Relaxed structures from a DFT study of Si on Ga's site at the I1 stacking fault on (0001) in GaN (P63mc)

They can include metastable forms and reference structures, such as a clean host or a free molecule. Learned potentials proposed many of the starting structures, and made any amorphous part.

A guest at one site (Ga107N108Si, charge +1), relaxed in r2SCAN:
216
Lattice="9.551 -5.5143 0 0 11.0286 0 -1.5918 0.9191 23.3344" pbc="T T T"
Ga 4.775 -2.758 -0.001
Ga 3.183 -0.001 -0.002
Ga 6.367 -0.001 0
Ga 1.591 2.757 -0.002
Ga 4.776 2.757 -0.002
Ga 7.959 2.757 -0.001
Ga 3.184 5.514 -0.002
Ga 6.367 5.514 -0.001
Ga 1.591 8.271 -0.001
Ga -0.001 11.027 -0.002
N 4.775 -2.758 1.956
N 7.958 -2.757 1.954
N 3.183 -0.001 1.955
N 6.367 0 1.958
N 1.591 2.757 1.955
N 4.776 2.757 1.955
N 7.959 2.757 1.956
N -0.001 5.514 1.954
N 3.184 5.514 1.955
N 6.367 5.514 1.957
N 1.591 8.271 1.957
N 0 11.027 1.955
Ga 6.367 -3.676 2.591
Ga 1.591 -0.919 2.591
Ga 4.774 -0.92 2.591
Ga 7.959 -0.92 2.591
Ga -0.002 1.837 2.585
Ga 3.185 1.837 2.585
Ga 6.367 1.838 2.591
Ga 1.591 4.597 2.585
Ga 4.775 4.595 2.591
Ga 7.96 4.595 2.591
Ga -0.001 7.351 2.591
Ga 3.184 7.351 2.591
N -0.002 1.837 4.545
N 3.185 1.837 4.545
N 1.591 4.597 4.545
N 6.369 -3.675 4.552
N 1.591 -0.918 4.554
N 4.773 -0.919 4.552
N 7.96 -0.92 4.554
N 6.365 1.839 4.552
N 4.773 4.594 4.554
N 7.961 4.595 4.552
N -0.001 7.35 4.552
N 3.184 7.35 4.552
Ga 4.775 -2.758 5.182
Ga 7.961 -2.759 5.183
Ga 0 0.003 5.183
Ga 3.183 0.003 5.183
Ga 6.367 0 5.179
Ga 1.591 2.757 5.159
Ga 4.772 2.755 5.183
Ga 7.959 2.757 5.182
Ga 0.002 5.512 5.183
Ga 3.181 5.512 5.183
Ga 6.367 5.514 5.179
Ga 1.591 8.271 5.179
N 4.775 -2.758 7.144
N 6.368 -0.001 7.139
N 1.591 2.757 7.118
N 7.959 2.757 7.144
N 6.366 5.514 7.139
N 1.591 8.272 7.139
N 7.97 -2.761 7.153
N 0.002 0.011 7.153
N 3.181 0.011 7.153
N 4.764 2.753 7.153
N 0.008 5.506 7.153
N 3.174 5.506 7.153
Ga 6.369 -3.677 7.771
Ga 4.775 -0.917 7.771
Ga 7.956 -0.918 7.771
Ga 0.017 1.848 7.766
Ga 3.165 1.848 7.766
Ga 6.365 1.837 7.771
Ga 1.591 4.574 7.766
Ga 4.778 4.596 7.771
Ga 7.959 4.597 7.771
Ga 0.002 7.35 7.771
Ga 3.181 7.35 7.771
Ga 1.591 10.106 7.771
N 6.391 -3.67 9.728
N 4.758 -0.902 9.728
N 7.955 -0.917 9.727
N 6.343 1.844 9.728
N 4.779 4.597 9.727
N 7.976 4.612 9.728
N 0.006 7.328 9.728
N 3.177 7.328 9.728
N 1.591 10.105 9.727
N 0.134 1.916 9.778
N 3.048 1.916 9.778
N 1.591 4.439 9.778
Ga 4.775 -2.757 10.363
Ga 7.969 -2.742 10.373
Ga 0.018 0.001 10.373
Ga 3.164 0.001 10.373
Ga 6.36 0.004 10.369
Si 1.591 2.757 10.364
Ga 4.765 2.773 10.373
Ga 7.959 2.757 10.363
Ga -0.009 5.497 10.373
Ga 3.192 5.497 10.373
Ga 6.374 5.518 10.369
Ga 1.591 8.263 10.369
N 1.591 2.757 12.149
N 4.775 -2.758 12.312
N 7.962 -2.761 12.314
N -0.002 0.004 12.314
N 3.185 0.004 12.314
N 6.369 -0.002 12.316
N 4.772 2.753 12.314
N 7.959 2.757 12.312
N 0.004 5.513 12.314
N 3.178 5.513 12.314
N 6.365 5.513 12.316
N 1.591 8.274 12.316
Ga 1.591 0.911 12.943
Ga -0.007 3.679 12.943
Ga 3.189 3.679 12.943
Ga 6.365 -1.839 12.965
Ga 4.781 0.915 12.968
Ga 7.958 0.92 12.965
Ga 6.369 3.676 12.965
Ga 1.591 6.439 12.968
Ga 4.776 6.435 12.965
Ga 7.953 6.43 12.968
Ga -0.001 9.189 12.965
Ga 3.184 9.189 12.965
N 3.183 -1.836 14.909
N 6.369 -1.84 14.909
N 1.591 0.931 14.883
N 4.776 0.918 14.909
N 7.961 0.917 14.909
N 0.011 3.669 14.883
N 3.172 3.669 14.883
N 6.365 3.675 14.909
N 1.591 6.434 14.909
N 4.773 6.432 14.909
N 7.958 6.432 14.909
N 0 9.192 14.909
Ga 4.775 -2.758 15.558
Ga 7.962 -2.758 15.551
Ga 0.001 0.003 15.551
Ga 3.182 0.003 15.551
Ga 6.368 -0.001 15.558
Ga 1.591 2.757 15.559
Ga 4.772 2.756 15.55
Ga 7.959 2.757 15.558
Ga 0.002 5.512 15.551
Ga 3.181 5.512 15.551
Ga 6.366 5.513 15.558
Ga 1.591 8.273 15.558
N 4.775 -2.758 17.504
N 7.962 -2.756 17.498
N 0.002 0.001 17.498
N 3.18 0.001 17.498
N 6.366 0 17.504
N 1.591 2.757 17.501
N 4.772 2.758 17.498
N 7.959 2.757 17.504
N 0 5.511 17.498
N 3.183 5.511 17.498
N 6.367 5.514 17.504
N 1.591 8.271 17.504
Ga 7.96 -4.595 18.146
Ga 3.183 -1.837 18.148
Ga 6.368 -1.839 18.148
Ga 4.774 0.919 18.146
Ga 7.96 0.918 18.148
Ga 6.366 3.675 18.148
Ga 1.591 6.431 18.146
Ga 4.774 6.432 18.148
Ga 0 9.191 18.148
Ga 1.591 0.919 18.15
Ga 0 3.676 18.15
Ga 3.183 3.676 18.15
N 7.959 -4.596 20.097
N 3.183 -1.838 20.098
N 6.367 -1.839 20.098
N 1.591 0.919 20.099
N 4.774 0.919 20.097
N 7.959 0.918 20.098
N 0 3.676 20.099
N 3.183 3.676 20.099
N 6.366 3.675 20.098
N 1.591 6.433 20.097
N 4.774 6.433 20.098
N -0.001 9.191 20.098
Ga 4.775 -2.758 20.74
Ga 7.959 -2.758 20.741
Ga -0.001 0 20.741
Ga 3.184 0 20.742
Ga 6.367 0 20.739
Ga 1.592 2.757 20.742
Ga 4.775 2.756 20.742
Ga 7.959 2.757 20.74
Ga 0 5.514 20.741
Ga 3.183 5.514 20.741
Ga 6.367 5.514 20.74
Ga 1.591 8.271 20.74
N 7.959 -2.758 22.695
N 0 -0.001 22.694
N 3.184 0 22.695
N 6.366 0 22.693
N 1.592 2.757 22.695
N 4.775 2.756 22.695
N 7.959 2.757 22.694
N 0 5.514 22.694
N 3.184 5.514 22.694
N 6.367 5.514 22.694
N 1.591 8.271 22.694
N 4.775 8.271 22.694
Ga 6.366 -1.838 23.332
Ga 7.958 0.919 23.332

A guest at one site (Ga107N108Si, charge +1), relaxed in r2SCAN:
216
Lattice="9.551 -5.5143 0 0 11.0286 0 -1.5918 0.9191 23.3344" pbc="T T T"
Ga 4.775 -2.758 -0.001
Ga 0 0 -0.001
Ga 3.184 0 0
Ga 6.368 0 -0.001
Ga 1.592 2.757 -0.001
Ga 4.776 2.757 -0.001
Ga 0 5.514 -0.002
Ga 6.367 5.514 -0.002
Ga 1.592 8.271 -0.001
N 4.775 -2.757 1.952
N 7.959 -2.757 1.952
N 0 0 1.952
N 3.184 0 1.952
N 6.367 0 1.952
N 1.592 2.757 1.952
N 4.776 2.757 1.953
N 7.959 2.757 1.951
N 0 5.514 1.951
N 3.184 5.514 1.951
N 6.367 5.514 1.951
N 1.592 8.271 1.953
Ga 6.367 -3.676 2.59
Ga 1.592 -0.919 2.59
Ga 4.776 -0.919 2.59
Ga 7.959 -0.919 2.59
Ga 0 1.838 2.59
Ga 3.184 1.838 2.59
Ga 6.368 1.838 2.591
Ga 1.592 4.595 2.589
Ga 4.776 4.596 2.59
Ga 7.959 4.595 2.589
Ga 0 7.352 2.59
Ga 3.184 7.352 2.591
N 6.367 -3.676 4.548
N 1.592 -0.919 4.547
N 4.775 -0.919 4.546
N 7.959 -0.919 4.548
N 0 1.838 4.547
N 3.184 1.838 4.547
N 6.369 1.838 4.548
N 1.592 4.595 4.546
N 4.776 4.596 4.548
N 7.96 4.595 4.546
N 0 7.351 4.548
N 3.184 7.351 4.548
Ga 4.775 -2.756 5.182
Ga 7.959 -2.757 5.18
Ga 0 0 5.179
Ga 3.184 0 5.18
Ga 6.366 0 5.182
Ga 1.592 2.757 5.179
Ga 4.776 2.757 5.18
Ga 7.96 2.758 5.182
Ga 0.001 5.513 5.182
Ga 3.183 5.513 5.182
Ga 6.369 5.514 5.182
Ga 1.592 8.27 5.18
N 4.774 -2.754 7.143
N 7.959 -2.757 7.14
N 0.002 0.001 7.141
N 3.182 0.001 7.141
N 6.363 0 7.143
N 1.592 2.755 7.141
N 4.776 2.757 7.14
N 7.961 2.761 7.143
N 0.002 5.511 7.143
N 3.182 5.51 7.143
N 6.372 5.514 7.143
N 1.592 8.27 7.14
Ga 6.366 -3.675 7.77
Ga 4.77 -0.916 7.778
Ga 7.957 -0.918 7.77
Ga -0.001 1.839 7.766
Ga 3.185 1.839 7.766
Ga 6.37 1.84 7.77
Ga 1.592 4.589 7.778
Ga 4.778 4.596 7.77
Ga 7.965 4.598 7.778
Ga 0.001 7.35 7.77
Ga 3.183 7.35 7.77
Ga 1.592 10.108 7.766
N 6.362 -3.671 9.73
N 7.952 -0.917 9.73
N -0.003 1.84 9.733
N 3.187 1.84 9.733
N 6.374 1.844 9.73
N 4.784 4.597 9.73
N 0.002 7.344 9.73
N 3.182 7.344 9.73
N 1.592 10.105 9.733
N 4.757 -0.908 9.751
N 1.592 4.574 9.752
N 7.978 4.606 9.751
Ga 7.95 -2.752 10.355
Ga 0.019 0.011 10.359
Ga 3.165 0.011 10.359
Ga 6.363 0.007 10.361
Ga 1.592 2.735 10.359
Ga 4.785 2.762 10.355
Ga 7.968 2.758 10.361
Ga -0.003 5.507 10.361
Ga 3.187 5.507 10.361
Ga 6.372 5.521 10.361
Ga 1.592 8.261 10.355
Ga 4.767 8.272 10.361
N 7.954 -2.754 12.314
N 4.756 -2.741 12.32
N 6.343 0.009 12.32
N 4.781 2.76 12.313
N 7.98 2.774 12.32
N 0.004 5.488 12.32
N 3.18 5.488 12.32
N 6.392 5.523 12.32
N 1.592 8.265 12.313
N 0.135 0.078 12.374
N 3.049 0.078 12.374
N 1.592 2.601 12.374
Ga 7.97 -4.575 12.971
Ga 6.358 -1.833 12.963
Si 1.592 0.919 12.965
Ga 4.765 0.939 12.971
Ga 7.959 0.919 12.961
Ga -0.012 3.657 12.971
Ga 3.196 3.657 12.971
Ga 6.377 3.682 12.963
Ga 1.592 6.422 12.963
Ga 4.776 6.433 12.961
Ga 0.023 9.189 12.971
Ga 3.161 9.189 12.971
N 1.592 0.919 14.75
N 7.962 -4.593 14.909
N 6.366 -1.838 14.909
N 4.773 0.921 14.91
N 7.959 0.919 14.908
N -0.001 3.672 14.91
N 3.185 3.672 14.91
N 6.369 3.677 14.909
N 1.592 6.432 14.909
N 4.776 6.433 14.908
N 0.004 9.191 14.909
N 3.18 9.191 14.909
Ga 3.19 -0.004 15.536
Ga 1.592 2.764 15.536
Ga -0.006 11.025 15.536
Ga 4.777 -2.759 15.557
Ga 7.954 -2.754 15.562
Ga 6.369 -0.001 15.557
Ga 4.781 2.76 15.562
Ga 7.958 2.756 15.557
Ga 0 5.516 15.557
Ga 3.184 5.516 15.557
Ga 6.366 5.514 15.557
Ga 1.592 8.265 15.562
N 4.774 -2.756 17.501
N 7.958 -2.757 17.502
N 0.011 0.006 17.477
N 3.173 0.006 17.477
N 6.366 0.001 17.501
N 1.592 2.745 17.477
N 4.777 2.758 17.502
N 7.961 2.758 17.501
N 0 5.512 17.501
N 3.184 5.512 17.501
N 6.369 5.515 17.501
N 1.592 8.27 17.502
Ga 7.962 -4.595 18.143
Ga 3.182 -1.836 18.144
Ga 4.773 0.919 18.143
Ga 7.959 0.919 18.15
Ga 0.001 3.673 18.144
Ga 3.183 3.673 18.143
Ga 4.776 6.433 18.15
Ga 0.002 9.192 18.143
Ga 6.366 -1.837 18.151
Ga 1.592 0.919 18.152
Ga 6.369 3.677 18.151
Ga 1.592 6.431 18.151
N 7.962 -4.597 20.09
N 3.184 -1.835 20.09
N 6.368 -1.839 20.096
N 1.592 0.919 20.093
N 4.773 0.917 20.09
N 7.959 0.919 20.096
N 0.003 3.674 20.09
N 3.181 3.674 20.09
N 6.367 3.676 20.096
N 1.592 6.434 20.096
N 4.776 6.433 20.096
N 0 9.193 20.09
Ga 4.775 -2.757 20.74
Ga 7.961 -2.758 20.739
Ga 0 0 20.743
Ga 3.184 0 20.743
Ga 6.367 0 20.74
Ga 1.592 2.757 20.743
Ga 4.774 2.756 20.739
Ga 7.96 2.758 20.74
Ga 0 5.513 20.74
Ga 3.184 5.513 20.74
Ga 6.368 5.514 20.74
Ga 1.592 8.273 20.739
N 4.775 -2.757 22.69
N 7.96 -2.757 22.689
N 0.001 0 22.691
N 3.184 0 22.691
N 6.367 0 22.69
N 1.592 2.757 22.691
N 4.775 2.757 22.689
N 7.96 2.757 22.69
N 0 5.513 22.69
N 3.184 5.513 22.69
N 6.368 5.515 22.69
N 1.592 8.272 22.689
Ga 6.367 -1.838 23.332
Ga 6.368 3.676 23.332
Ga 1.592 6.433 23.332

A guest at one site (Ga107N108Si, charge +1), relaxed in r2SCAN:
216
Lattice="9.551 -5.5143 0 0 11.0286 0 -1.5918 0.9191 23.3344" pbc="T T T"
Ga 0 0 -0.002
Ga 6.367 0 -0.002
Ga 3.184 5.514 -0.002
N 4.776 -2.755 1.959
N 7.961 -2.759 1.959
N 0.002 0.001 1.96
N 3.184 -0.002 1.952
N 6.366 0.001 1.96
N 1.59 2.758 1.952
N 4.777 2.758 1.952
N 7.958 2.755 1.959
N 0.002 5.514 1.959
N 3.184 5.513 1.96
N 6.365 5.514 1.959
N 1.591 8.274 1.959
Ga 6.367 -3.676 2.589
Ga 1.594 -0.917 2.59
Ga 4.773 -0.917 2.59
Ga 7.96 -0.919 2.586
Ga 0.003 1.839 2.59
Ga 3.184 1.838 2.566
Ga 6.365 1.839 2.59
Ga 1.592 4.592 2.59
Ga 4.775 4.592 2.59
Ga 7.959 4.595 2.586
Ga 0 7.352 2.589
Ga 3.184 7.353 2.586
N 7.959 -0.919 4.546
N 3.184 1.838 4.525
N 7.959 4.595 4.546
N 3.184 7.352 4.546
N 6.367 -3.676 4.551
N 1.601 -0.911 4.56
N 4.767 -0.912 4.56
N 0.011 1.842 4.56
N 6.357 1.842 4.56
N 1.594 4.584 4.56
N 4.773 4.584 4.56
N 0 7.352 4.551
Ga 4.774 -2.755 5.178
Ga 7.962 -2.756 5.178
Ga 3.184 0.02 5.172
Ga 6.371 -0.002 5.177
Ga 1.609 2.747 5.172
Ga 4.758 2.747 5.172
Ga 7.957 2.758 5.178
Ga 0.001 5.512 5.178
Ga 3.184 5.518 5.177
Ga 6.367 5.512 5.178
Ga 1.594 8.273 5.178
Ga -0.003 11.027 5.177
N 7.984 -2.764 7.135
N 4.769 -2.732 7.135
N 6.373 -0.004 7.132
N 7.935 2.75 7.135
N 0.018 5.497 7.135
N 3.184 5.521 7.132
N 6.349 5.496 7.135
N 1.598 8.296 7.135
N -0.006 11.025 7.132
N 3.184 0.156 7.184
N 1.727 2.679 7.184
N 4.641 2.679 7.184
Ga 6.367 -3.676 7.772
Ga 1.58 -0.901 7.782
Ga 4.787 -0.901 7.782
Ga 7.968 -0.924 7.778
Ga 0.01 1.819 7.782
Si 3.184 1.838 7.772
Ga 6.357 1.819 7.782
Ga 1.614 4.596 7.782
Ga 4.754 4.596 7.782
Ga 7.951 4.59 7.778
Ga 0 7.352 7.772
Ga 3.184 7.362 7.778
N 3.184 1.838 9.558
N 6.367 -3.676 9.719
N 1.591 -0.915 9.721
N 4.777 -0.915 9.721
N 7.961 -0.92 9.724
N 0.003 1.835 9.721
N 6.364 1.835 9.721
N 1.596 4.594 9.721
N 4.771 4.594 9.721
N 7.957 4.594 9.724
N 0 7.352 9.719
N 3.184 7.354 9.724
Ga 3.184 -0.007 10.345
Ga 1.586 2.761 10.345
Ga 4.782 2.761 10.345
Ga 4.777 -2.758 10.367
Ga 7.958 -2.758 10.367
Ga 6.373 -0.003 10.374
Ga 7.961 2.756 10.367
Ga 0 5.516 10.367
Ga 3.184 5.521 10.374
Ga 6.368 5.516 10.368
Ga 1.59 8.27 10.367
Ga -0.005 11.025 10.374
N 4.777 -2.754 12.313
N 7.962 -2.76 12.313
N 3.184 0.014 12.287
N 6.369 -0.001 12.316
N 1.604 2.75 12.287
N 4.763 2.75 12.287
N 7.957 2.754 12.313
N 0.004 5.513 12.313
N 3.184 5.516 12.316
N 6.364 5.513 12.313
N 1.591 8.275 12.313
N -0.002 11.027 12.316
Ga 3.184 -1.832 12.955
Ga 6.37 -1.839 12.966
Ga 1.59 0.918 12.959
Ga 4.777 0.918 12.959
Ga 7.962 0.917 12.966
Ga 0.005 3.673 12.955
Ga 3.184 3.678 12.959
Ga 6.362 3.673 12.955
Ga 1.592 6.437 12.966
Ga 4.775 6.437 12.966
Ga 7.957 6.431 12.966
Ga -0.003 9.189 12.966
N 3.184 -1.833 14.903
N 6.369 -1.838 14.911
N 1.593 0.919 14.905
N 4.775 0.919 14.905
N 7.96 0.918 14.911
N 0.004 3.674 14.903
N 3.184 3.675 14.905
N 6.363 3.674 14.903
N 1.592 6.435 14.912
N 4.775 6.435 14.911
N 7.958 6.432 14.912
N -0.001 9.19 14.911
Ga 4.775 -2.755 15.555
Ga 7.961 -2.758 15.555
Ga 0 0 15.555
Ga 3.184 0.001 15.555
Ga 6.367 0 15.555
Ga 1.593 2.756 15.555
Ga 4.774 2.756 15.555
Ga 7.957 2.757 15.555
Ga 0.001 5.513 15.555
Ga 3.184 5.514 15.555
Ga 6.366 5.513 15.554
Ga 1.593 8.273 15.554
N 4.775 -2.757 17.505
N 7.96 -2.757 17.505
N 0.001 0 17.505
N 3.184 0 17.505
N 6.367 0 17.505
N 1.592 2.757 17.504
N 4.775 2.757 17.505
N 7.958 2.757 17.505
N 0 5.514 17.505
N 3.184 5.514 17.505
N 6.367 5.513 17.505
N 1.593 8.272 17.505
Ga 7.959 -4.596 18.147
Ga 3.184 -1.838 18.148
Ga 6.367 -1.838 18.147
Ga 1.592 0.919 18.148
Ga 4.776 0.919 18.148
Ga 7.959 0.919 18.147
Ga 0 3.676 18.148
Ga 3.184 3.676 18.148
Ga 6.367 3.676 18.148
Ga 1.592 6.434 18.147
Ga 4.776 6.433 18.147
Ga 0 9.19 18.147
N 7.959 -4.596 20.1
N 3.184 -1.838 20.102
N 6.367 -1.838 20.101
N 1.592 0.919 20.101
N 4.776 0.919 20.101
N 7.959 0.919 20.101
N 0 3.676 20.101
N 3.184 3.676 20.101
N 6.367 3.676 20.102
N 1.592 6.434 20.1
N 4.776 6.434 20.101
N 0 9.19 20.101
Ga 4.776 -2.757 20.74
Ga 7.959 -2.758 20.739
Ga -0.001 0 20.739
Ga 3.184 0 20.739
Ga 6.368 0 20.741
Ga 1.592 2.757 20.739
Ga 4.776 2.757 20.739
Ga 7.959 2.757 20.74
Ga 0 5.515 20.739
Ga 3.184 5.515 20.739
Ga 6.367 5.514 20.741
Ga 1.592 8.271 20.741
N 4.776 -2.757 22.698
N 7.959 -2.758 22.696
N -0.001 0 22.696
N 3.185 0 22.696
N 6.367 0 22.699
N 1.592 2.757 22.696
N 4.776 2.756 22.696
N 7.959 2.757 22.698
N 0 5.515 22.696
N 3.183 5.515 22.696
N 6.367 5.514 22.699
N 1.592 8.271 22.699
Ga 3.184 -1.838 23.332
Ga 6.368 -1.839 23.332
Ga 1.592 0.917 23.327
Ga -0.002 3.677 23.326
Ga 3.185 3.677 23.327
Ga 6.367 3.675 23.332
Ga -1.591 6.433 23.332
Ga 4.775 6.433 23.332
Ga 0 9.191 23.332

A guest at one site (Ga107N108Si, charge +1), relaxed in r2SCAN:
216
Lattice="9.551 -5.5143 0 0 11.0286 0 -1.5918 0.9191 23.3344" pbc="T T T"
Ga 4.776 -2.756 -0.002
Ga 7.961 -2.758 -0.002
Ga 3.184 0 0.001
Ga 1.592 2.757 0.001
Ga 4.776 2.757 0.001
Ga 7.959 2.757 -0.002
Ga 0.001 5.514 -0.002
Ga 6.367 5.513 -0.002
Ga 1.593 8.272 -0.002
N 4.776 -2.757 1.948
N 7.96 -2.758 1.948
N 0.001 0 1.947
N 3.184 0 1.949
N 6.367 0 1.947
N 1.593 2.757 1.949
N 4.776 2.757 1.949
N 7.959 2.756 1.948
N 0.001 5.514 1.948
N 3.184 5.514 1.947
N 6.367 5.514 1.948
N 1.592 8.272 1.948
Ga 6.368 -3.677 2.59
Ga 1.592 -0.919 2.591
Ga 4.777 -0.919 2.592
Ga 7.96 -0.919 2.59
Ga 0.001 1.837 2.591
Ga 3.184 1.838 2.592
Ga 6.368 1.837 2.592
Ga 1.593 4.595 2.591
Ga 4.776 4.595 2.591
Ga 7.96 4.595 2.59
Ga 0.001 7.352 2.59
Ga 3.184 7.352 2.59
N 6.368 -3.677 4.544
N 1.592 -0.92 4.545
N 4.776 -0.92 4.545
N 7.959 -0.919 4.544
N 0.001 1.838 4.544
N 3.184 1.838 4.545
N 6.368 1.837 4.545
N 1.593 4.595 4.544
N 4.777 4.595 4.545
N 7.96 4.595 4.544
N 0.001 7.352 4.544
N 3.184 7.352 4.544
Ga 4.776 -2.758 5.183
Ga 7.959 -2.757 5.181
Ga 0 -0.001 5.182
Ga 3.184 -0.001 5.182
Ga 6.368 0 5.184
Ga 1.592 2.757 5.182
Ga 4.777 2.757 5.182
Ga 7.96 2.757 5.183
Ga 0 5.514 5.181
Ga 3.185 5.514 5.182
Ga 6.368 5.514 5.183
Ga 1.592 8.271 5.183
N 4.776 -2.758 7.141
N 7.959 -2.757 7.138
N 0.001 -0.001 7.138
N 3.184 -0.001 7.139
N 6.367 0 7.142
N 1.592 2.757 7.14
N 4.777 2.757 7.139
N 7.96 2.757 7.141
N 0 5.514 7.138
N 3.185 5.514 7.138
N 6.369 5.514 7.141
N 1.592 8.27 7.141
Ga 6.369 -3.676 7.775
Ga 1.592 -0.92 7.773
Ga 4.775 -0.919 7.775
Ga 7.96 -0.92 7.773
Ga -0.001 1.837 7.77
Ga 3.186 1.837 7.77
Ga 6.367 1.839 7.775
Ga 1.592 4.597 7.77
Ga 4.776 4.595 7.773
Ga 7.961 4.595 7.775
Ga 0 7.351 7.775
Ga 3.185 7.351 7.775
N 6.37 -3.674 9.737
N 1.592 -0.92 9.734
N 4.773 -0.919 9.737
N 7.96 -0.919 9.734
N -0.001 1.837 9.73
N 3.186 1.837 9.73
N 6.366 1.84 9.737
N 1.592 4.597 9.73
N 4.776 4.595 9.734
N 7.963 4.596 9.737
N 0 7.349 9.737
N 3.185 7.349 9.737
Ga 1.592 2.757 10.342
Ga 4.776 -2.758 10.365
Ga 7.962 -2.756 10.365
Ga 0.003 0.001 10.365
Ga 3.181 0.001 10.365
Ga 6.367 0 10.361
Ga 4.773 2.758 10.365
Ga 7.96 2.757 10.365
Ga 0 5.511 10.365
Ga 3.184 5.511 10.365
Ga 6.369 5.514 10.361
Ga 1.592 8.27 10.361
N 4.776 -2.758 12.329
N 7.97 -2.754 12.338
N 0.009 0.007 12.338
N 3.176 0.007 12.338
N 6.368 0 12.323
N 1.592 2.757 12.303
N 4.765 2.76 12.338
N 7.96 2.757 12.329
N 0.003 5.503 12.338
N 3.182 5.503 12.338
N 6.368 5.514 12.323
N 1.592 8.271 12.323
Ga 3.182 -1.837 12.959
Ga 6.37 -1.838 12.959
Ga 1.592 0.939 12.953
Ga 4.779 0.917 12.958
Ga 7.96 0.916 12.959
Ga 0.018 3.666 12.953
Ga 3.166 3.666 12.953
Ga 6.365 3.676 12.959
Ga 1.592 6.437 12.958
Ga 4.775 6.43 12.959
Ga 7.956 6.431 12.958
Ga 0.002 9.192 12.959
N 3.178 -1.814 14.916
N 6.392 -1.845 14.916
N 4.782 0.915 14.913
N 7.978 0.901 14.916
N 6.343 3.669 14.916
N 1.592 6.44 14.913
N 4.757 6.415 14.916
N 7.954 6.43 14.913
N 0.007 9.215 14.916
N 1.592 1.074 14.965
N 0.135 3.598 14.965
N 3.049 3.598 14.965
Ga 4.776 -2.757 15.552
Ga 7.97 -2.777 15.563
Ga -0.011 0.018 15.563
Ga 3.195 0.018 15.562
Ga 6.376 -0.005 15.558
Ga 4.766 2.738 15.562
Si 1.592 2.757 15.554
Ga 7.959 2.757 15.552
Ga 0.022 5.515 15.562
Ga 3.162 5.515 15.562
Ga 6.359 5.509 15.558
Ga 1.592 8.281 15.558
N 1.592 2.757 17.339
N 4.776 -2.757 17.499
N 7.963 -2.76 17.501
N 0 0.004 17.501
N 3.185 0.004 17.501
N 6.369 -0.001 17.504
N 4.773 2.755 17.501
N 7.96 2.757 17.499
N 0.004 5.513 17.501
N 3.181 5.513 17.501
N 6.366 5.513 17.504
N 1.592 8.273 17.504
Ga 6.366 -1.838 18.15
Ga 1.592 0.912 18.128
Ga 7.958 0.92 18.15
Ga -0.006 3.68 18.128
Ga 3.19 3.679 18.128
Ga 6.369 3.676 18.149
Ga 4.777 6.435 18.15
Ga 0 9.189 18.15
Ga 3.185 9.189 18.15
Ga 4.781 0.916 18.154
Ga 1.592 6.439 18.154
Ga 7.955 6.43 18.154
N 3.184 -1.836 20.094
N 6.37 -1.839 20.094
N 1.592 0.931 20.069
N 4.777 0.918 20.095
N 7.961 0.918 20.094
N 0.011 3.67 20.069
N 3.173 3.67 20.069
N 6.366 3.675 20.094
N 1.592 6.434 20.095
N 4.774 6.432 20.094
N 7.959 6.433 20.095
N 0 9.192 20.094
Ga 4.776 -2.757 20.743
Ga 7.963 -2.758 20.736
Ga 0.002 0.003 20.736
Ga 3.183 0.003 20.736
Ga 6.369 -0.001 20.743
Ga 1.592 2.757 20.744
Ga 4.773 2.757 20.736
Ga 7.96 2.757 20.743
Ga 0.002 5.512 20.736
Ga 3.182 5.512 20.736
Ga 6.366 5.513 20.743
Ga 1.592 8.273 20.743
N 4.776 -2.757 22.689
N 7.963 -2.756 22.683
N 0.003 0.002 22.683
N 3.181 0.002 22.683
N 6.367 0 22.689
N 1.592 2.757 22.686
N 4.773 2.759 22.683
N 7.96 2.757 22.689
N 0.001 5.511 22.683
N 3.184 5.511 22.683
N 6.368 5.514 22.689
N 1.592 8.271 22.689
Ga -1.59 0.92 23.331
Ga 4.775 0.92 23.331
Ga 1.592 6.432 23.331
